Relaxed structures from a DFT study of an adlayer of CH3 on Si/Ti-terminated Ti5Si3(0001)

They can include metastable forms and reference structures, such as a clean host or a free molecule. Learned potentials proposed many of the starting structures, and made any amorphous part.

A slab (C6H18Si36Ti54, net moment 1.3 μB), relaxed in rev-vdW-DF2 with the first 48 atoms held:
114
Lattice="12.894 0 0 -6.447 11.1665 0 0 0 25" pbc="T T F"
Si 6.447 0.807 6
Si 2.525 1.458 6
Si 10.369 1.458 6
Ti 0 1.858 6
Ti 4.838 2.793 6
Ti 8.056 2.793 6
Si 0 4.529 6
Si 3.922 5.18 6
Si 8.972 5.18 6
Ti 6.447 5.58 6
Ti -1.609 6.515 6
Ti 1.609 6.515 6
Si 6.447 8.251 6
Si -2.525 8.902 6
Si 2.525 8.902 6
Ti 0 9.303 6
Ti -4.838 10.237 6
Ti 4.838 10.237 6
Ti 4.298 0 7.276
Ti 8.596 0 7.276
Ti -2.149 3.722 7.276
Ti 2.149 3.722 7.276
Ti -4.298 7.444 7.276
Ti 4.298 7.444 7.276
Ti 1.609 0.929 8.552
Ti 11.285 0.929 8.552
Ti 6.447 1.864 8.552
Si 3.922 2.264 8.552
Si 8.972 2.264 8.552
Si 0 2.915 8.552
Ti 4.838 4.651 8.552
Ti 8.056 4.651 8.552
Ti 0 5.586 8.552
Si -2.525 5.987 8.552
Si 2.525 5.987 8.552
Si 6.447 6.637 8.552
Ti -1.609 8.373 8.552
Ti 1.609 8.373 8.552
Ti 6.447 9.308 8.552
Si -3.922 9.709 8.552
Si 3.922 9.709 8.552
Si 0 10.36 8.552
Ti 4.298 0 9.829
Ti 8.596 0 9.829
Ti -2.149 3.722 9.829
Ti 2.149 3.722 9.829
Ti -4.298 7.444 9.829
Ti 4.298 7.444 9.829
Ti 4.872 2.811 11.027
Ti 8.034 2.824 11.04
Ti 6.47 5.523 10.994
Ti -1.586 6.535 11.016
Si 6.455 8.262 11.041
Ti -4.849 10.29 11.033
Ti 4.876 10.286 11.011
Si 6.45 0.79 11.064
Si 10.34 1.489 11.117
Ti 0.014 1.823 11.065
Si 0.009 4.5 11.1
Si 3.933 5.197 11.085
Si 9.008 5.213 11.146
Si -2.571 8.927 11.131
Si 2.587 1.499 11.157
Ti 1.61 6.543 11.167
Si 2.611 8.923 11.25
Ti 0.023 9.255 11.18
Ti 8.561 0.04 12.498
Ti -2.138 3.712 12.53
Ti 2.165 3.796 12.547
Ti 4.525 7.378 12.535
Ti 8.381 7.418 12.563
Ti -2.062 11.152 12.561
Ti 6.449 1.979 13.426
Ti 5.006 4.6 13.419
Ti -0.069 5.725 13.4
Ti -1.564 8.284 13.427
Ti 6.466 9.505 13.412
Ti 1.559 0.909 13.493
Ti 11.373 0.909 13.478
Ti 7.933 4.616 13.474
Si -2.652 5.972 13.494
Si 3.909 9.688 13.476
Si 3.876 2.252 13.559
Si 9.007 2.257 13.609
Si 0.021 2.986 13.619
Si -3.867 9.675 13.551
Si 2.653 5.998 13.748
Ti 1.618 8.37 13.727
Si 0.027 10.413 13.826
Si 6.445 6.785 14.203
C 0.009 0.014 15.032
C 6.432 3.685 15.015
C -0.219 7.331 15.05
H 0.88 0.515 15.537
H 12.021 0.515 15.521
H 6.42 2.651 15.467
H 5.537 4.171 15.497
H 7.309 4.166 15.531
H -0.26 6.291 15.476
H -1.134 7.82 15.484
H 6.454 10.156 15.497
C 2.737 6.722 15.582
C 0.837 10.173 15.61
H 0.585 7.791 15.654
H 2.73 7.828 15.719
H 1.779 9.584 15.698
H 7.62 0.021 15.87
H 3.756 6.454 15.892
C 6.517 7.038 16.128
H 2.01 6.272 16.272
H 7.511 7.415 16.413
H 5.761 7.774 16.448
H 0.121 9.808 16.36
H 6.331 6.108 16.689

A slab (C8H24Si36Ti54, net moment 1.1 μB), relaxed in rev-vdW-DF2 with the first 48 atoms held:
122
Lattice="12.894 0 0 -6.447 11.1665 0 0 0 25" pbc="T T F"
Si 6.447 0.807 6
Si 2.525 1.458 6
Si 10.369 1.458 6
Ti 0 1.858 6
Ti 4.838 2.793 6
Ti 8.056 2.793 6
Si 0 4.529 6
Si 3.922 5.18 6
Si 8.972 5.18 6
Ti 6.447 5.58 6
Ti -1.609 6.515 6
Ti 1.609 6.515 6
Si 6.447 8.251 6
Si -2.525 8.902 6
Si 2.525 8.902 6
Ti 0 9.303 6
Ti -4.838 10.237 6
Ti 4.838 10.237 6
Ti 4.298 0 7.276
Ti 8.596 0 7.276
Ti -2.149 3.722 7.276
Ti 2.149 3.722 7.276
Ti -4.298 7.444 7.276
Ti 4.298 7.444 7.276
Ti 1.609 0.929 8.552
Ti 11.285 0.929 8.552
Ti 6.447 1.864 8.552
Si 3.922 2.264 8.552
Si 8.972 2.264 8.552
Si 0 2.915 8.552
Ti 4.838 4.651 8.552
Ti 8.056 4.651 8.552
Ti 0 5.586 8.552
Si -2.525 5.987 8.552
Si 2.525 5.987 8.552
Si 6.447 6.637 8.552
Ti -1.609 8.373 8.552
Ti 1.609 8.373 8.552
Ti 6.447 9.308 8.552
Si -3.922 9.709 8.552
Si 3.922 9.709 8.552
Si 0 10.36 8.552
Ti 4.298 0 9.829
Ti 8.596 0 9.829
Ti -2.149 3.722 9.829
Ti 2.149 3.722 9.829
Ti -4.298 7.444 9.829
Ti 4.298 7.444 9.829
Si 6.457 0.797 11.049
Ti 4.887 2.821 11.004
Ti 8.039 2.833 11.04
Ti 6.483 5.531 11.01
Ti -1.587 6.535 11.006
Si 6.468 8.265 11.027
Ti 4.88 10.289 10.995
Si 10.347 1.496 11.097
Si 0.014 4.529 11.051
Si 3.942 5.2 11.07
Si -2.531 8.917 11.072
Ti -4.823 10.302 11.148
Si 2.61 1.511 11.239
Ti 0.033 1.83 11.182
Si 9.024 5.219 11.16
Ti 1.618 6.56 11.153
Si 2.619 8.93 11.242
Ti 0.044 9.257 11.161
Ti 8.545 0.046 12.489
Ti -2.068 3.703 12.549
Ti 2.148 3.832 12.501
Ti 4.519 7.372 12.525
Ti -2.031 11.13 12.516
Ti 8.426 7.466 12.566
Ti -0.051 5.757 13.347
Ti 6.416 9.502 13.337
Ti 11.345 0.866 13.409
Ti 6.467 1.989 13.411
Ti 5.024 4.602 13.399
Ti -1.525 8.272 13.368
Si 3.878 9.671 13.428
Si 3.903 2.269 13.471
Ti 7.958 4.63 13.473
Si -2.643 5.965 13.482
Si 9.023 2.268 13.594
Ti 1.631 0.938 13.704
Ti 1.621 8.37 13.722
Si -3.835 9.681 13.732
Si 0.046 3.012 13.806
Si 2.644 5.998 13.757
Si 0.023 10.407 13.838
Si 6.465 6.794 14.174
C 6.441 3.69 15.004
C -0.211 7.334 15.01
C 6.26 11.072 15.017
H -0.248 6.287 15.425
H -1.133 7.814 15.44
H 6.224 10.021 15.414
H 11.783 0.38 15.451
H 6.427 2.654 15.452
H 5.542 4.176 15.478
H 7.313 4.168 15.528
C -3.669 10.464 15.546
H 0.604 0.356 15.645
C 0.833 2.756 15.598
C 2.752 6.742 15.585
H 0.589 7.794 15.625
C 0.838 10.18 15.622
H 2.743 0.405 15.663
H 1.767 2.157 15.687
H 2.753 7.85 15.703
H 1.79 9.606 15.698
H -2.63 10.236 15.825
H 7.605 0.032 15.887
H 1.173 3.765 15.873
H 3.773 6.473 15.893
C 6.548 7.021 16.106
H 0.106 2.389 16.338
H 2.027 6.312 16.291
H -4.362 10.011 16.271
H 7.557 7.355 16.396
H 5.822 7.783 16.436
H 0.138 9.795 16.379
H 6.326 6.093 16.659

A slab (C8H24Si36Ti54, net moment 1 μB), relaxed in rev-vdW-DF2 with the first 48 atoms held:
122
Lattice="12.894 0 0 -6.447 11.1665 0 0 0 25" pbc="T T F"
Si 6.447 0.807 6
Si 2.525 1.458 6
Si 10.369 1.458 6
Ti 0 1.858 6
Ti 4.838 2.793 6
Ti 8.056 2.793 6
Si 0 4.529 6
Si 3.922 5.18 6
Si 8.972 5.18 6
Ti 6.447 5.58 6
Ti -1.609 6.515 6
Ti 1.609 6.515 6
Si 6.447 8.251 6
Si -2.525 8.902 6
Si 2.525 8.902 6
Ti 0 9.303 6
Ti -4.838 10.237 6
Ti 4.838 10.237 6
Ti 4.298 0 7.276
Ti 8.596 0 7.276
Ti -2.149 3.722 7.276
Ti 2.149 3.722 7.276
Ti -4.298 7.444 7.276
Ti 4.298 7.444 7.276
Ti 1.609 0.929 8.552
Ti 11.285 0.929 8.552
Ti 6.447 1.864 8.552
Si 3.922 2.264 8.552
Si 8.972 2.264 8.552
Si 0 2.915 8.552
Ti 4.838 4.651 8.552
Ti 8.056 4.651 8.552
Ti 0 5.586 8.552
Si -2.525 5.987 8.552
Si 2.525 5.987 8.552
Si 6.447 6.637 8.552
Ti -1.609 8.373 8.552
Ti 1.609 8.373 8.552
Ti 6.447 9.308 8.552
Si -3.922 9.709 8.552
Si 3.922 9.709 8.552
Si 0 10.36 8.552
Ti 4.298 0 9.829
Ti 8.596 0 9.829
Ti -2.149 3.722 9.829
Ti 2.149 3.722 9.829
Ti -4.298 7.444 9.829
Ti 4.298 7.444 9.829
Si 6.457 0.801 11.038
Ti 4.894 2.826 11.008
Ti 8.028 2.852 11.04
Si 3.939 5.195 11.047
Ti -1.561 6.541 11.027
Ti 1.589 6.547 11.024
Ti 0.021 9.242 10.996
Ti 4.841 10.271 11.007
Si 10.316 1.49 11.124
Si 0.017 4.517 11.081
Ti 6.496 5.585 11.146
Si 6.447 8.267 11.067
Si -2.523 8.92 11.077
Si 2.563 8.919 11.149
Ti 0.02 1.821 11.176
Si 9.05 5.225 11.156
Ti -4.83 10.29 11.164
Si 2.61 1.509 11.265
Ti 2.194 3.907 12.526
Ti 4.259 7.323 12.541
Ti -4.324 7.526 12.521
Ti -1.947 11.098 12.535
Ti -2.078 3.709 12.557
Ti 1.943 11.124 12.557
Ti 11.332 0.814 13.402
Ti 6.467 2.01 13.398
Ti 4.956 4.562 13.394
Ti 0.003 5.719 13.418
Ti -1.498 8.33 13.418
Ti 1.452 8.302 13.433
Ti 6.364 9.466 13.363
Si 3.897 2.24 13.475
Ti 8.047 4.588 13.477
Si -2.587 5.977 13.54
Si 3.786 9.638 13.469
Si 9.039 2.207 13.558
Ti 1.618 0.934 13.717
Si 0.066 3.001 13.763
Si -3.828 9.717 13.761
Si 6.439 6.784 13.858
Si 2.638 5.954 14.093
Si -0.007 10.481 14.18
C 6.459 3.681 14.978
C -0.06 7.42 14.986
C 6.218 11.046 15.029
H 5.572 4.193 15.444
H -0.086 6.389 15.446
H 11.754 0.374 15.466
H 6.445 2.671 15.47
H 7.331 4.174 15.491
H -0.958 7.91 15.463
H 0.808 7.914 15.503
H 6.18 10.012 15.462
H 0.581 0.344 15.622
C 0.794 2.716 15.578
C -3.721 10.459 15.59
H 2.722 0.399 15.718
H 1.743 2.142 15.692
C 6.699 6.793 15.807
H 1.102 3.729 15.872
H -2.699 10.192 15.893
C 2.849 5.965 16.032
H 7.716 6.484 16.093
H 6.581 7.839 16.134
C 0.087 10.716 16.107
H 0.057 2.328 16.296
H 3.464 6.824 16.342
H -4.444 10.018 16.292
H 5.828 0.332 16.432
H 3.36 5.041 16.353
H 5.959 6.192 16.354
H 1.104 11.027 16.393
H 1.892 6.012 16.576
H -0.16 9.799 16.667

A slab (C8H24Si36Ti54, net moment 1.2 μB), relaxed in rev-vdW-DF2 with the first 48 atoms held:
122
Lattice="12.894 0 0 -6.447 11.1665 0 0 0 25" pbc="T T F"
Si 6.447 0.807 6
Si 2.525 1.458 6
Si 10.369 1.458 6
Ti 0 1.858 6
Ti 4.838 2.793 6
Ti 8.056 2.793 6
Si 0 4.529 6
Si 3.922 5.18 6
Si 8.972 5.18 6
Ti 6.447 5.58 6
Ti -1.609 6.515 6
Ti 1.609 6.515 6
Si 6.447 8.251 6
Si -2.525 8.902 6
Si 2.525 8.902 6
Ti 0 9.303 6
Ti -4.838 10.237 6
Ti 4.838 10.237 6
Ti 4.298 0 7.276
Ti 8.596 0 7.276
Ti -2.149 3.722 7.276
Ti 2.149 3.722 7.276
Ti -4.298 7.444 7.276
Ti 4.298 7.444 7.276
Ti 1.609 0.929 8.552
Ti 11.285 0.929 8.552
Ti 6.447 1.864 8.552
Si 3.922 2.264 8.552
Si 8.972 2.264 8.552
Si 0 2.915 8.552
Ti 4.838 4.651 8.552
Ti 8.056 4.651 8.552
Ti 0 5.586 8.552
Si -2.525 5.987 8.552
Si 2.525 5.987 8.552
Si 6.447 6.637 8.552
Ti -1.609 8.373 8.552
Ti 1.609 8.373 8.552
Ti 6.447 9.308 8.552
Si -3.922 9.709 8.552
Si 3.922 9.709 8.552
Si 0 10.36 8.552
Ti 4.298 0 9.829
Ti 8.596 0 9.829
Ti -2.149 3.722 9.829
Ti 2.149 3.722 9.829
Ti -4.298 7.444 9.829
Ti 4.298 7.444 9.829
Ti 0.016 1.807 11.043
Ti 4.852 2.826 11.016
Ti -1.535 6.53 11.015
Si -2.515 8.909 11.037
Ti -4.878 10.29 10.991
Si 6.454 0.816 11.075
Si 2.577 1.472 11.141
Si 10.355 1.456 11.072
Si 0.007 4.471 11.107
Si 3.891 5.218 11.105
Ti 1.566 6.521 11.054
Si 6.46 8.258 11.09
Si 2.532 8.907 11.08
Ti 0.015 9.319 11.108
Ti 4.84 10.239 11.086
Ti 8.057 2.85 11.163
Si 9.037 5.251 11.241
Ti 6.468 5.568 11.163
Ti 2.142 3.729 12.533
Ti 10.762 3.673 12.497
Ti 4.312 7.514 12.53
Ti -4.239 7.679 12.529
Ti 2.17 11.158 12.534
Ti -2.22 11.003 12.554
Ti 11.38 0.89 13.416
Ti 6.392 1.988 13.372
Ti 4.904 4.54 13.393
Ti -1.464 8.272 13.387
Ti 1.549 8.29 13.421
Ti 6.514 9.514 13.398
Ti 1.546 0.845 13.463
Si 3.852 2.162 13.498
Ti 0.022 5.646 13.459
Si -2.562 5.979 13.477
Si 0.008 2.942 13.609
Si 2.611 5.967 13.601
Ti 8.042 4.652 13.7
Si 6.489 6.763 13.7
Si 9.015 2.218 13.779
Si 3.82 9.658 13.942
Si 0.005 10.486 13.871
Si -3.781 9.649 14.19
C -0.001 0.04 14.989
C 6.241 3.597 15.024
C 0.014 7.402 14.979
H 11.998 0.565 15.435
H -0.884 7.908 15.433
H 0.85 0.56 15.509
H 6.214 2.568 15.468
H 5.322 4.084 15.456
H 0.005 6.395 15.485
C 7.166 6.474 15.535
H 0.876 7.909 15.489
H 6.419 10.196 15.482
C 9.211 3.023 15.577
H 7.046 4.074 15.618
H 9.171 4.133 15.673
H 8.115 5.902 15.664
H 10.254 2.804 15.848
C 0.076 10.678 15.825
H 7.461 7.484 15.851
C 3.779 9.493 15.895
H 5.826 0.315 16.117
C -3.569 9.572 16.122
H 1.094 10.959 16.135
H 6.414 6.074 16.231
H 2.801 9.079 16.195
H 8.528 2.583 16.319
H 4.55 8.793 16.252
H -3.196 8.58 16.429
H -0.229 9.777 16.379
H 3.891 10.459 16.41
H -2.846 10.33 16.46
H -4.516 9.746 16.659

A slab (C8H24Si36Ti54, net moment 1 μB), relaxed in rev-vdW-DF2 with the first 48 atoms held:
122
Lattice="12.894 0 0 -6.447 11.1665 0 0 0 25" pbc="T T F"
Si 6.447 0.807 6
Si 2.525 1.458 6
Si 10.369 1.458 6
Ti 0 1.858 6
Ti 4.838 2.793 6
Ti 8.056 2.793 6
Si 0 4.529 6
Si 3.922 5.18 6
Si 8.972 5.18 6
Ti 6.447 5.58 6
Ti -1.609 6.515 6
Ti 1.609 6.515 6
Si 6.447 8.251 6
Si -2.525 8.902 6
Si 2.525 8.902 6
Ti 0 9.303 6
Ti -4.838 10.237 6
Ti 4.838 10.237 6
Ti 4.298 0 7.276
Ti 8.596 0 7.276
Ti -2.149 3.722 7.276
Ti 2.149 3.722 7.276
Ti -4.298 7.444 7.276
Ti 4.298 7.444 7.276
Ti 1.609 0.929 8.552
Ti 11.285 0.929 8.552
Ti 6.447 1.864 8.552
Si 3.922 2.264 8.552
Si 8.972 2.264 8.552
Si 0 2.915 8.552
Ti 4.838 4.651 8.552
Ti 8.056 4.651 8.552
Ti 0 5.586 8.552
Si -2.525 5.987 8.552
Si 2.525 5.987 8.552
Si 6.447 6.637 8.552
Ti -1.609 8.373 8.552
Ti 1.609 8.373 8.552
Ti 6.447 9.308 8.552
Si -3.922 9.709 8.552
Si 3.922 9.709 8.552
Si 0 10.36 8.552
Ti 4.298 0 9.829
Ti 8.596 0 9.829
Ti -2.149 3.722 9.829
Ti 2.149 3.722 9.829
Ti -4.298 7.444 9.829
Ti 4.298 7.444 9.829
Si 6.467 0.823 11.023
Ti 4.878 2.849 10.999
Ti -1.544 6.526 11.008
Ti 1.572 6.52 11.041
Ti 0.009 9.262 10.991
Si 10.348 1.457 11.068
Ti 0.03 1.79 11.076
Ti 8.064 2.86 11.146
Si 0.012 4.476 11.095
Si 3.89 5.221 11.111
Si 6.461 8.262 11.059
Si -2.506 8.91 11.069
Si 2.514 8.905 11.102
Ti 4.807 10.225 11.108
Si 2.615 1.495 11.208
Si 9.044 5.242 11.228
Ti 6.47 5.56 11.186
Ti -4.806 10.279 11.165
Ti -2.1 3.684 12.489
Ti 2.128 3.75 12.54
Ti 4.345 7.474 12.523
Ti -4.295 7.559 12.511
Ti -1.908 11.084 12.514
Ti 1.968 11.143 12.544
Ti 6.413 2.039 13.335
Ti 6.436 9.49 13.345
Ti 11.393 0.886 13.37
Si 3.881 2.206 13.44
Ti 4.886 4.59 13.42
Ti -1.417 8.318 13.403
Ti 1.459 8.326 13.44
Ti 0.017 5.649 13.468
Si -2.546 5.982 13.471
Ti 1.586 0.916 13.605
Si 2.586 6.002 13.592
Si 9.038 2.206 13.719
Si 0.009 2.938 13.655
Ti 8.055 4.657 13.697
Si 6.468 6.748 13.777
Si -3.789 9.725 13.765
Si 3.746 9.669 13.803
Si 0.026 10.505 14.191
C 6.256 3.617 15.014
C -0.023 7.4 15.024
C 6.307 11.163 14.987
H 11.812 0.425 15.423
H 6.226 2.565 15.409
H 6.342 10.123 15.42
C 9.227 2.994 15.528
H 5.332 4.082 15.458
H -0.041 6.362 15.472
H -0.933 7.88 15.483
C -3.667 10.607 15.534
H 0.627 0.539 15.581
H 2.68 0.552 15.59
H 7.049 4.069 15.641
H 9.183 4.102 15.639
C 7.246 6.48 15.575
H 0.83 7.876 15.568
H 8.179 5.877 15.667
H 10.27 2.778 15.803
C 3.611 9.518 15.755
H -2.624 10.442 15.835
H 7.59 7.485 15.86
H 2.716 8.922 16.004
C 0.081 10.756 16.119
H 4.473 8.984 16.181
H 3.494 10.497 16.246
H 8.541 2.541 16.26
H 6.517 6.11 16.312
H -4.346 10.163 16.277
H 5.79 0.346 16.434
H 1.08 11.105 16.423
H -0.137 9.831 16.679

A slab (C10H30Si36Ti54, net moment 1.4 μB), relaxed in rev-vdW-DF2 with the first 48 atoms held:
130
Lattice="12.894 0 0 -6.447 11.1665 0 0 0 25" pbc="T T F"
Si 6.447 0.807 6
Si 2.525 1.458 6
Si 10.369 1.458 6
Ti 0 1.858 6
Ti 4.838 2.793 6
Ti 8.056 2.793 6
Si 0 4.529 6
Si 3.922 5.18 6
Si 8.972 5.18 6
Ti 6.447 5.58 6
Ti -1.609 6.515 6
Ti 1.609 6.515 6
Si 6.447 8.251 6
Si -2.525 8.902 6
Si 2.525 8.902 6
Ti 0 9.303 6
Ti -4.838 10.237 6
Ti 4.838 10.237 6
Ti 4.298 0 7.276
Ti 8.596 0 7.276
Ti -2.149 3.722 7.276
Ti 2.149 3.722 7.276
Ti -4.298 7.444 7.276
Ti 4.298 7.444 7.276
Ti 1.609 0.929 8.552
Ti 11.285 0.929 8.552
Ti 6.447 1.864 8.552
Si 3.922 2.264 8.552
Si 8.972 2.264 8.552
Si 0 2.915 8.552
Ti 4.838 4.651 8.552
Ti 8.056 4.651 8.552
Ti 0 5.586 8.552
Si -2.525 5.987 8.552
Si 2.525 5.987 8.552
Si 6.447 6.637 8.552
Ti -1.609 8.373 8.552
Ti 1.609 8.373 8.552
Ti 6.447 9.308 8.552
Si -3.922 9.709 8.552
Si 3.922 9.709 8.552
Si 0 10.36 8.552
Ti 4.298 0 9.829
Ti 8.596 0 9.829
Ti -2.149 3.722 9.829
Ti 2.149 3.722 9.829
Ti -4.298 7.444 9.829
Ti 4.298 7.444 9.829
Si 10.384 1.477 11.029
Ti 4.898 2.828 11.006
Ti 8.022 2.815 11.003
Ti 6.449 5.539 11.002
Si 6.471 8.253 11.031
Ti 4.901 10.274 10.99
Si 6.468 0.794 11.065
Si 0.003 4.527 11.063
Si 3.921 5.205 11.064
Si 8.961 5.173 11.111
Ti -1.647 6.494 11.094
Si -2.526 8.906 11.061
Si 2.621 1.514 11.235
Ti 0.06 1.84 11.157
Ti 1.605 6.575 11.154
Ti 0.05 9.268 11.156
Ti -4.825 10.298 11.158
Si 2.623 8.959 11.257
Ti 8.638 0.211 12.524
Ti 10.651 3.602 12.533
Ti 2.165 3.842 12.51
Ti 4.501 7.375 12.524
Ti 8.446 7.423 12.534
Ti -2.04 11.12 12.509
Ti 11.407 0.835 13.342
Ti -0.021 5.751 13.322
Ti -1.482 8.274 13.322
Ti 6.426 9.461 13.343
Ti 6.479 1.999 13.402
Ti 4.97 4.612 13.401
Ti 7.908 4.565 13.434
Si 3.881 9.686 13.425
Si 3.903 2.253 13.468
Ti 1.62 0.938 13.687
Si -0.001 3.035 13.721
Ti 1.638 8.391 13.713
Si -3.82 9.649 13.723
Si -2.694 5.889 13.764
Si 2.632 6.013 13.783
Si 0.074 10.44 13.781
Si 9.095 2.23 14.142
Si 6.478 6.761 14.141
C 6.378 3.683 14.986
C -0.167 7.351 14.966
C 6.274 11.067 14.991
H 11.797 0.385 15.41
H 6.339 2.646 15.434
H 5.461 4.169 15.433
H -0.195 6.313 15.396
H -1.084 7.841 15.392
H 6.234 10.024 15.41
C 0.767 2.777 15.531
H 7.219 4.169 15.543
C -3.664 10.437 15.537
H 0.619 0.358 15.617
H 2.735 0.379 15.644
H 1.704 2.181 15.635
C 2.771 6.776 15.604
H 0.626 7.813 15.586
C 0.796 10.188 15.606
C -2.884 5.772 15.714
H 2.777 7.885 15.712
H 1.762 9.648 15.72
H 1.101 3.784 15.821
H -2.625 10.222 15.828
H 7.506 0.044 15.91
H 3.792 6.505 15.905
H 9.079 5.237 15.969
C 9.333 2.149 16.075
C 6.529 7.001 16.075
H -2.057 5.205 16.17
H -2.952 6.768 16.177
H 0.032 2.402 16.26
H 2.048 6.357 16.32
H 0.07 9.766 16.317
H -4.358 9.984 16.262
H 9.593 1.121 16.381
H 10.151 2.817 16.384
H 7.527 7.345 16.388
H 5.79 7.761 16.379
H 8.43 2.44 16.637
H 6.3 6.078 16.635

A slab (C10H30Si36Ti54, net moment 1.2 μB), relaxed in rev-vdW-DF2 with the first 48 atoms held:
130
Lattice="12.894 0 0 -6.447 11.1665 0 0 0 25" pbc="T T F"
Si 6.447 0.807 6
Si 2.525 1.458 6
Si 10.369 1.458 6
Ti 0 1.858 6
Ti 4.838 2.793 6
Ti 8.056 2.793 6
Si 0 4.529 6
Si 3.922 5.18 6
Si 8.972 5.18 6
Ti 6.447 5.58 6
Ti -1.609 6.515 6
Ti 1.609 6.515 6
Si 6.447 8.251 6
Si -2.525 8.902 6
Si 2.525 8.902 6
Ti 0 9.303 6
Ti -4.838 10.237 6
Ti 4.838 10.237 6
Ti 4.298 0 7.276
Ti 8.596 0 7.276
Ti -2.149 3.722 7.276
Ti 2.149 3.722 7.276
Ti -4.298 7.444 7.276
Ti 4.298 7.444 7.276
Ti 1.609 0.929 8.552
Ti 11.285 0.929 8.552
Ti 6.447 1.864 8.552
Si 3.922 2.264 8.552
Si 8.972 2.264 8.552
Si 0 2.915 8.552
Ti 4.838 4.651 8.552
Ti 8.056 4.651 8.552
Ti 0 5.586 8.552
Si -2.525 5.987 8.552
Si 2.525 5.987 8.552
Si 6.447 6.637 8.552
Ti -1.609 8.373 8.552
Ti 1.609 8.373 8.552
Ti 6.447 9.308 8.552
Si -3.922 9.709 8.552
Si 3.922 9.709 8.552
Si 0 10.36 8.552
Ti 4.298 0 9.829
Ti 8.596 0 9.829
Ti -2.149 3.722 9.829
Ti 2.149 3.722 9.829
Ti -4.298 7.444 9.829
Ti 4.298 7.444 9.829
Si 10.372 1.468 11.033
Ti 4.897 2.831 11.005
Ti 8.008 2.83 10.986
Si 3.912 5.202 11.041
Ti 1.534 6.587 10.99
Ti 4.875 10.254 11
Si 6.466 0.807 11.066
Ti 0.048 1.834 11.148
Si 0.001 4.514 11.102
Si 8.977 5.174 11.1
Ti 6.456 5.586 11.097
Ti -1.626 6.498 11.123
Si 6.455 8.247 11.075
Si -2.526 8.905 11.068
Ti 0.027 9.296 11.105
Si 2.586 8.941 11.162
Ti -4.839 10.289 11.176
Si 2.61 1.521 11.254
Ti 8.621 0.218 12.544
Ti 10.62 3.571 12.544
Ti 2.212 3.953 12.539
Ti -4.297 7.463 12.517
Ti -2.045 11.107 12.505
Ti 4.229 7.284 12.565
Ti 11.398 0.784 13.332
Ti 6.497 2.004 13.411
Ti 7.971 4.497 13.414
Ti 4.946 4.568 13.398
Ti 0.091 5.749 13.4
Ti 1.548 8.207 13.425
Ti -1.508 8.318 13.37
Ti 6.39 9.412 13.377
Si 3.805 9.628 13.447
Si 3.895 2.243 13.471
Ti 1.608 0.927 13.699
Si 0.021 3.032 13.675
Si -2.633 5.87 13.798
Si -3.837 9.675 13.774
Si 6.463 6.745 13.875
Si 0.077 10.472 13.886
Si 9.128 2.187 14.218
Si 2.675 5.921 14.232
C 6.421 3.689 14.98
C -0.015 7.438 14.96
C 6.236 11.037 15.002
H 11.761 0.371 15.406
H 5.511 4.211 15.404
H -0.929 7.969 15.365
C 0.698 2.747 15.516
H 6.383 2.693 15.496
H 7.268 4.211 15.499
H -0.067 6.447 15.484
H 0.819 7.962 15.496
H 6.194 10.016 15.463
H 0.585 0.349 15.604
C -3.7 10.487 15.575
H 2.702 0.431 15.669
H 1.654 2.188 15.651
H 0.982 3.76 15.838
C -2.658 5.717 15.757
C 6.562 6.941 15.828
C 0.253 10.581 15.836
H -2.664 10.274 15.871
C 9.336 2.061 16.144
H -1.857 5.061 16.131
H 9.28 5.257 16.059
H 7.597 7.149 16.136
H 5.928 7.795 16.121
H 6.403 0.429 16.152
H -0.053 2.337 16.208
C 2.895 5.817 16.162
H 1.296 10.428 16.151
H -2.597 6.697 16.256
H -4.395 10.046 16.306
H 9.495 1.014 16.448
H 6.19 6.068 16.386
H -0.394 9.873 16.376
H 10.203 2.655 16.473
H 3.232 4.814 16.473
H 3.642 6.551 16.501
H 8.452 2.43 16.691
H 1.954 6.027 16.698
